Relaxed structures: Pnma TcP3(100) on Pmc21 AlGaN2(010) [wurtzite (10-10)]

5 cells of TcP3(100) on 5 of AlGaN2(010), with [02-1] along [201]; the film is strained by +0.4% and −0.1% in the plane and +0.2% along its normal. The learned potential PET-MAD placed the film on the substrate, for up to three pairs of terminations. DFT then relaxed up to 6 Å on each side of the interface, with the rest of the substrate held and the rest of the film rigid, and the same atoms of each slab alone.

The interface (40 Al, 40 Ga, 80 N, 90 P and 30 Tc atoms), relaxed in r2SCAN+rVV10:
280
Lattice="-6.2829 5.0877 0 -3.1415 -10.1755 0 0 0 57.6" pbc="T T F"
N -3.141 -8.211 7.28
N -6.283 -3.123 7.28
N -3.141 -3.123 7.28
N -6.283 1.965 7.28
N -3.141 1.965 7.28
Ga -3.142 -10.006 7.494
Ga -6.283 -4.918 7.494
Ga -3.142 -4.918 7.494
Ga -6.283 0.17 7.494
Ga -3.142 0.17 7.494
Al -4.711 -7.644 8.043
Al -7.853 -2.557 8.043
Al -4.711 -2.557 8.043
Al -1.57 -2.557 8.043
Al -4.711 2.531 8.043
N -7.853 -5.753 8.149
N -4.712 -5.753 8.149
N -7.853 -0.666 8.149
N -4.712 -0.666 8.149
N -1.57 -0.666 8.149
N -4.713 -8.281 9.884
N -7.854 -3.193 9.884
N -4.713 -3.193 9.884
N -1.571 -3.193 9.884
N -4.713 1.895 9.884
Al -7.854 -5.076 9.968
Al -4.712 -5.076 9.968
Al -1.571 -5.076 9.968
Al -4.712 0.012 9.968
Al -1.571 0.012 9.968
Ga -3.142 -7.645 10.812
N -6.283 -5.677 10.794
N -3.142 -5.677 10.794
Ga -6.283 -2.557 10.812
Ga -3.142 -2.557 10.812
N -6.283 -0.589 10.794
N -3.142 -0.589 10.794
Ga -6.283 2.53 10.812
Ga -3.142 2.53 10.812
N -6.283 4.499 10.794
Ga -3.142 -10.173 12.652
N -3.142 -8.212 12.681
Ga -6.283 -5.086 12.652
Ga -3.142 -5.086 12.652
N -6.283 -3.124 12.681
N -3.142 -3.124 12.681
Ga -6.283 0.002 12.652
Ga -3.141 0.002 12.652
N -6.283 1.963 12.681
N -3.142 1.963 12.681
Al -4.712 -7.631 13.553
N -7.854 -5.743 13.59
N -4.712 -5.743 13.59
Al -7.854 -2.544 13.553
Al -4.712 -2.544 13.553
Al -1.571 -2.544 13.553
N -7.854 -0.655 13.59
N -4.712 -0.655 13.59
N -1.571 -0.655 13.59
Al -4.712 2.544 13.553
N -4.712 -8.287 15.318
N -7.854 -3.199 15.318
N -4.712 -3.199 15.318
N -1.571 -3.199 15.318
N -4.712 1.889 15.318
Al -7.854 -5.088 15.355
Al -4.712 -5.088 15.355
Al -1.571 -5.088 15.355
Al -4.712 0 15.355
Al -1.571 0 15.355
N -6.283 -5.668 16.227
N -3.141 -5.668 16.227
N -6.283 -0.58 16.227
N -3.142 -0.58 16.227
N -6.283 4.507 16.227
Ga -6.283 -7.629 16.256
Ga -3.141 -7.629 16.256
Ga -6.283 -2.542 16.256
Ga -3.142 -2.542 16.256
Ga -6.283 2.546 16.256
Ga -3.142 -10.173 18.087
N -3.142 -8.212 18.116
Ga -6.283 -5.086 18.087
Ga -3.142 -5.086 18.087
N -6.283 -3.124 18.116
N -3.142 -3.124 18.116
Ga -6.283 0.002 18.087
Ga -3.141 0.002 18.087
N -6.283 1.963 18.116
N -3.142 1.963 18.116
Al -4.712 -7.631 18.988
N -7.854 -5.743 19.025
N -4.712 -5.743 19.025
Al -7.854 -2.544 18.988
Al -4.712 -2.544 18.988
Al -1.571 -2.544 18.988
N -7.854 -0.655 19.025
N -4.712 -0.655 19.025
N -1.571 -0.655 19.025
Al -4.712 2.544 18.988
N -4.712 -8.287 20.753
Al -7.854 -5.088 20.79
Al -4.712 -5.088 20.79
Al -1.571 -5.088 20.79
N -7.854 -3.199 20.753
N -4.712 -3.199 20.753
N -1.571 -3.199 20.753
Al -4.712 0 20.79
Al -1.571 0 20.79
N -4.712 1.889 20.753
Ga -6.283 -7.629 21.691
Ga -3.141 -7.629 21.691
N -6.283 -5.668 21.662
N -3.141 -5.668 21.662
Ga -6.283 -2.542 21.691
Ga -3.142 -2.542 21.691
N -6.283 -0.58 21.662
N -3.142 -0.58 21.662
Ga -6.283 2.546 21.691
N -6.283 4.507 21.662
Ga -3.147 -10.162 23.519
N -3.148 -8.2 23.548
Ga -6.278 -5.087 23.522
N -6.28 -3.13 23.509
N -3.143 -3.134 23.543
Ga -6.288 0.005 23.53
Ga -3.141 -0.007 23.514
N -3.131 1.95 23.533
N -6.291 1.957 23.537
Ga -3.146 -5.094 23.557
Al -4.726 -7.624 24.437
N -7.867 -5.75 24.434
Al -4.73 -2.558 24.403
Al -1.577 -2.562 24.405
Al -7.831 -2.532 24.374
N -4.718 -0.662 24.446
Al -4.701 2.545 24.381
N -4.722 -5.743 24.492
N -1.567 -0.667 24.468
N -7.838 -0.644 24.546
N -7.777 -3.232 26.07
N -4.756 -3.247 26.126
N -4.724 1.895 26.111
N -4.74 -8.28 26.201
Al -7.789 -5.106 26.202
N -1.571 -3.251 26.205
Al -4.641 0.011 26.203
Al -1.656 0.032 26.226
Al -4.822 -5.134 26.311
Al -7.811 -0.047 26.365
Ga -3.058 -7.814 27.024
Ga -3.195 -2.546 26.986
Ga -6.283 2.603 26.982
N -3.133 -0.68 27.07
N -6.334 4.694 27.103
N -3.206 -5.812 27.155
N -6.368 -5.736 27.174
Ga -6.348 -2.727 27.325
N -6.122 -0.542 27.27
Ga -3.189 2.485 27.281
P -9.304 -4.775 28.708
P -5.405 -0.286 28.846
P -3.264 -6.094 28.891
P -4.688 -3.359 29.032
P -5.693 2.621 29.143
Tc -8.201 -2.833 29.527
Tc -3.388 -1.389 29.471
Tc -7.424 -5.715 29.705
Tc -3.721 1.543 29.685
Tc -2.655 -4.108 29.84
P -5.382 -6.842 29.925
P -1.774 0.271 29.948
P -7.171 -0.665 30.113
P -6.289 -3.795 30.325
P -1.233 -2.447 30.294
P -2.894 -7.862 31.65
P -8.451 -5.78 31.75
P -4.236 -1.676 31.689
P -4.785 1.313 31.742
P -3.545 -4.731 31.779
P -4.65 -6.611 32.039
P -6.042 -0.476 32.086
P -0.893 0.491 32.056
P -5.339 -3.528 32.222
P -6.525 2.625 32.219
P -8.294 -2.556 33.705
P -3.271 -1.513 33.711
P -7.648 -5.581 33.766
P -2.632 -4.578 33.769
P -3.904 1.523 33.757
Tc -5.706 -6.789 34.242
Tc -6.335 -3.736 34.242
Tc -1.308 -2.719 34.242
Tc -6.963 -0.683 34.242
Tc -1.936 0.334 34.242
P -3.731 -7.96 35.105
P -4.36 -4.908 35.105
P -4.988 -1.855 35.105
P -5.616 1.198 35.105
P -6.244 4.25 35.105
P -6.559 -6.945 36.442
P -7.187 -3.892 36.442
P -2.161 -2.875 36.442
P -7.816 -0.839 36.442
P -2.789 0.178 36.442
Tc -2.879 -7.806 37.306
Tc -8.534 -5.771 37.306
Tc -3.507 -4.753 37.306
Tc -4.136 -1.7 37.306
Tc -4.764 1.352 37.306
P -4.838 -6.614 37.799
P -5.466 -3.561 37.799
P -6.095 -0.509 37.799
P -1.068 0.509 37.799
P -6.723 2.544 37.799
P -7.518 -5.597 39.426
P -2.492 -4.579 39.426
P -8.147 -2.544 39.426
P -3.12 -1.526 39.426
P -3.749 1.526 39.426
P -5.727 -6.819 39.808
P -6.356 -3.766 39.808
P -1.329 -2.749 39.808
P -6.984 -0.714 39.808
P -1.958 0.304 39.808
P -2.754 -7.833 41.431
P -8.408 -5.797 41.431
P -3.382 -4.78 41.431
P -4.01 -1.727 41.431
P -4.639 1.325 41.431
Tc -4.717 -6.638 41.932
Tc -5.346 -3.586 41.932
Tc -5.974 -0.533 41.932
Tc -0.948 0.484 41.932
Tc -6.602 2.52 41.932
P -6.692 -5.469 42.79
P -1.666 -4.451 42.79
P -7.321 -2.416 42.79
P -2.295 -1.398 42.79
P -2.923 1.654 42.79
P -3.235 -9.539 44.134
P -3.863 -6.487 44.134
P -4.491 -3.434 44.134
P -5.12 -0.381 44.134
P -5.748 2.671 44.134
Tc -7.543 -5.618 44.993
Tc -2.517 -4.6 44.993
Tc -8.171 -2.565 44.993
Tc -3.145 -1.548 44.993
Tc -3.773 1.505 44.993
P -5.58 -6.811 45.495
P -6.208 -3.758 45.495
P -1.182 -2.74 45.495
P -6.836 -0.705 45.495
P -1.81 0.312 45.495
P -2.861 -7.853 47.114
P -8.515 -5.818 47.114
P -3.489 -4.8 47.114
P -4.117 -1.747 47.114
P -4.746 1.305 47.114
P -4.657 -6.629 47.491
P -5.285 -3.576 47.491
P -5.913 -0.523 47.491
P -0.887 0.494 47.491
P -6.542 2.529 47.491
P -7.651 -5.643 49.16
P -2.625 -4.626 49.16
P -8.28 -2.591 49.16
P -3.253 -1.573 49.16
P -3.882 1.48 49.16
Tc -5.612 -6.818 49.477
Tc -6.24 -3.766 49.477
Tc -1.214 -2.748 49.477
Tc -6.869 -0.713 49.477
Tc -1.842 0.305 49.477
P -3.77 -8.028 50.376
P -4.398 -4.975 50.376
P -5.027 -1.923 50.376
P -5.655 1.13 50.376
P -6.283 4.183 50.376

The strained slab of Pnma TcP3(100) alone (90 P and 30 Tc atoms), relaxed in r2SCAN+rVV10:
120
Lattice="-6.2829 5.0877 0 -3.1415 -10.1755 0 0 0 34.56" pbc="T T F"
P -3.223 -9.389 6.431
P -3.851 -6.337 6.431
P -4.479 -3.284 6.431
P -5.108 -0.231 6.431
P -5.736 2.821 6.431
Tc -7.622 -5.507 7.415
Tc -2.595 -4.489 7.415
Tc -8.25 -2.454 7.415
Tc -3.224 -1.436 7.415
Tc -3.852 1.616 7.415
P -5.595 -6.685 7.764
P -6.223 -3.632 7.764
P -1.197 -2.615 7.764
P -6.852 -0.579 7.764
P -1.825 0.438 7.764
P -2.922 -7.73 9.403
P -8.577 -5.695 9.403
P -3.55 -4.677 9.403
P -4.179 -1.625 9.403
P -4.807 1.428 9.403
P -4.727 -6.508 9.789
P -5.356 -3.456 9.789
P -5.984 -0.403 9.789
P -0.958 0.614 9.789
P -6.612 2.649 9.789
P -7.677 -5.509 11.415
P -2.65 -4.491 11.415
P -8.305 -2.456 11.415
P -3.279 -1.439 11.415
P -3.907 1.614 11.415
Tc -5.718 -6.704 11.901
Tc -6.346 -3.651 11.901
Tc -1.32 -2.634 11.901
Tc -6.975 -0.599 11.901
Tc -1.948 0.419 11.901
P -3.743 -7.876 12.764
P -4.372 -4.823 12.764
P -5 -1.77 12.764
P -5.628 1.282 12.764
P -6.256 4.335 12.764
P -6.571 -6.86 14.101
P -7.199 -3.807 14.101
P -2.173 -2.79 14.101
P -7.827 -0.755 14.101
P -2.801 0.263 14.101
Tc -2.891 -7.721 14.965
Tc -8.546 -5.686 14.965
Tc -3.519 -4.668 14.965
Tc -4.147 -1.616 14.965
Tc -4.776 1.437 14.965
P -4.85 -6.529 15.459
P -5.478 -3.477 15.459
P -6.107 -0.424 15.459
P -1.08 0.594 15.459
P -6.735 2.629 15.459
P -7.53 -5.512 17.085
P -2.504 -4.494 17.085
P -8.159 -2.459 17.085
P -3.132 -1.442 17.085
P -3.76 1.611 17.085
P -5.739 -6.734 17.468
P -6.368 -3.681 17.468
P -1.341 -2.664 17.468
P -6.996 -0.629 17.468
P -1.97 0.389 17.468
P -2.766 -7.748 19.09
P -8.42 -5.713 19.09
P -3.394 -4.695 19.09
P -4.022 -1.643 19.09
P -4.651 1.41 19.09
Tc -4.729 -6.554 19.591
Tc -5.358 -3.501 19.591
Tc -5.986 -0.448 19.591
Tc -0.96 0.569 19.591
Tc -6.614 2.604 19.591
P -6.704 -5.384 20.449
P -1.678 -4.366 20.449
P -7.333 -2.331 20.449
P -2.306 -1.314 20.449
P -2.935 1.739 20.449
P -3.247 -9.454 21.793
P -3.875 -6.402 21.793
P -4.503 -3.349 21.793
P -5.132 -0.297 21.793
P -5.76 2.756 21.793
Tc -7.555 -5.533 22.652
Tc -2.529 -4.516 22.652
Tc -8.183 -2.48 22.652
Tc -3.157 -1.463 22.652
Tc -3.785 1.59 22.652
P -5.592 -6.726 23.154
P -6.22 -3.673 23.154
P -1.194 -2.656 23.154
P -6.848 -0.621 23.154
P -1.822 0.397 23.154
P -2.873 -7.768 24.773
P -8.527 -5.733 24.773
P -3.501 -4.715 24.773
P -4.129 -1.663 24.773
P -4.758 1.39 24.773
P -4.668 -6.544 25.15
P -5.297 -3.491 25.15
P -5.925 -0.439 25.15
P -0.899 0.579 25.15
P -6.553 2.614 25.15
P -7.663 -5.559 26.82
P -2.637 -4.541 26.82
P -8.292 -2.506 26.82
P -3.265 -1.488 26.82
P -3.894 1.564 26.82
Tc -5.624 -6.734 27.136
Tc -6.252 -3.681 27.136
Tc -1.226 -2.663 27.136
Tc -6.88 -0.628 27.136
Tc -1.854 0.389 27.136
P -3.782 -7.943 28.035
P -4.41 -4.891 28.035
P -5.039 -1.838 28.035
P -5.667 1.215 28.035
P -6.295 4.267 28.035
